Relaxed surfaces of CoSi2 (Fm-3m)

Miller indices refer to the conventional cell with roughly a = 5.3 Å. A slab's termination, or an adsorbate's site, needn't be the most stable one. Unless it was free, the lattice is the bulk crystal's, which may come from another functional.

A (100) slab (6 Co and 12 Si atoms), relaxed in RPBE:
18
Lattice="5.3899 0 0 0 5.3899 0 0 0 22.1048" pbc="T T F"
Co 0 0 7.199
Si 1.428 1.323 8.358
Si 3.961 1.323 8.358
Si 1.428 4.067 8.358
Si 3.961 4.067 8.358
Co 0 2.695 9.608
Co 2.695 0 9.846
Si 1.294 1.347 11.052
Si 4.096 1.347 11.052
Si 1.294 4.042 11.052
Si 4.096 4.042 11.052
Co 2.695 2.695 12.259
Co 0 0 12.497
Si 1.428 1.372 13.747
Si 3.961 1.372 13.747
Si 1.428 4.018 13.747
Si 3.961 4.018 13.747
Co 0 2.695 14.905

A (100) slab with N added as an adsorbate (6 Co, 1 N and 12 Si atoms), relaxed in RPBE with the first 11 atoms held:
19
Lattice="5.3899 0 0 0 5.3899 0 0 0 22.1048" pbc="T T F"
Co 0 0 5.949
Si 1.428 1.323 7.108
Si 3.961 1.323 7.108
Si 1.428 4.067 7.108
Si 3.961 4.067 7.108
Co 0 2.695 8.358
Co 2.695 0 8.596
Si 1.294 1.347 9.802
Si 4.096 1.347 9.802
Si 1.294 4.042 9.802
Si 4.096 4.042 9.802
Co 2.695 2.695 11.147
Co 0 0 11.206
Si 1.39 1.319 12.443
Si 4 1.319 12.443
Si 1.39 4.071 12.443
Si 4 4.071 12.443
N 2.695 0.001 13.12
Co 0 2.695 13.64

A (100) slab with N added as an adsorbate (6 Co, 1 N and 12 Si atoms), relaxed in RPBE with the first 11 atoms held:
19
Lattice="5.3899 0 0 0 5.3899 0 0 0 22.1048" pbc="T T F"
Co 0 0 5.949
Si 1.428 1.323 7.108
Si 3.961 1.323 7.108
Si 1.428 4.067 7.108
Si 3.961 4.067 7.108
Co 0 2.695 8.358
Co 2.695 0 8.596
Si 1.294 1.347 9.802
Si 4.096 1.347 9.802
Si 1.294 4.042 9.802
Si 4.096 4.042 9.802
Co 0 5.382 11.123
Co 2.695 2.696 11.289
Si 1.323 1.318 12.457
Si 4.067 1.318 12.457
Si 1.441 4.209 12.509
Si 3.949 4.209 12.509
N 0 1.821 13.585
Co 0 3.554 14.049
